CsRb2BiO4 (I-42m)

CsRb2BiO4 was modelled from CsK2AsO4 (I-42m; itself a constructed crystal) by replacing K by Rb, then replacing As by Bi.

How was it computed?
Structure relaxed by HSE06 in the program VASP. Also run on that structure: SCAN (GPAW) and TASK (GPAW). Relaxed separately: r2SCAN (VASP).

Computing times, on virtual CPUs of a shared Intel Xeon server
Method | k-points | One run
HSE06 (VASP) | 3×3×3 | not given
r2SCAN (VASP) | 5×5×5 | not given
SCAN (GPAW) | 5×5×5 | 6.3 min on 6 CPUs
TASK (GPAW) | 5×5×5 | 7.6 min on 2 CPUs
HSEsol (VASP) | 3×3×3 | not given
HSE06+BSE (VASP) | 5×5×5 | not given
One run is the wall time to compute the 8-atom cell from scratch, at fixed geometry with those k-points, plus any analysis of its bands, orbitals and charges, which differs between methods. Semilocal runs correct the energies, forces and stresses of HSE06 (VASP) and HSEsol (VASP) for a coarse k-mesh, and a single run's time leaves them out. The time of a method with +BSE in its name includes its semilocal bands and screening, but not the run whose gap it borrows.

A machine-learned potential finds that this structure, once disturbed, distorts and gains at least 5 meV per atom. Spin-orbit coupling is left out of the properties listed below, though the crystal holds Bi. TASK is a meta-GGA for band gaps, whose exchange depends strongly on the kinetic energy density, with LDA correlation. The HSE06 k-mesh is coarse, which can put its gap about 0.05 eV off.

Where are the atoms?
The crystal is tetragonal (I-42m). Its primitive cell in POSCAR format:
CsRb2BiO4
1.0
0 4.2684 -4.8817
0 4.2684 4.8817
4.8817 -4.2684 0
O Rb Bi Cs
4 2 1 1
Direct
0.5423 0.5423 0.3415
0.4577 0.7992 0
0.2008 0.2008 0.6585
0.7992 0.4577 0
0.75 0.25 0.5
0.25 0.75 0.5
0.5 0.5 0
0 0 0

What does the calculation predict?
Property | Method and value
Band gap (eV) | HSE06 gives 3.51, r2SCAN gives 2.27, SCAN gives 2.36, TASK gives 3.22
Formation energy (eV/atom) | HSE06 gives −1.234, r2SCAN gives −1.388
Volume per atom (Å³) | HSE06 gives 25.43, r2SCAN gives 24.86
Harmonic-mean electron mass (m_e) | HSE06 gives 0.577, r2SCAN gives 0.644, SCAN gives 0.617, TASK gives 1.196

In HSE06 the conduction edge is mainly O p. The machine-learned potential MACE-MPA-0 has no result, as it relaxes the crystal to another structure. Excitons were added by the Bethe-Salpeter equation (HSE06+BSE, in VASP), on r2SCAN bands moved rigidly to the gap of HSE06. In tests, such excitons' binding energies lay 10 to 90% above those of published calculations. The ions are held still. In a polar crystal their screening weakens the real binding, at times severalfold if it is well under 1 eV. HSE06's gap is often 1 to 3 eV too narrow in a wide-gap crystal, and about 1 eV in a thin film, which puts the excitons too low by as much, and an index up to 15% too high. In HSE06+BSE, the lowest direct exciton's binding energy is 2.18 eV and the lowest bright exciton's energy is 2.00 eV. The binding energy counts from the smallest direct gap, and that exciton is dark or weak.

What is known of its stability?
At 0 K, PBEsol in the program VASP finds it unstable, with imaginary vibration at the zone centre (down to 46i cm⁻¹).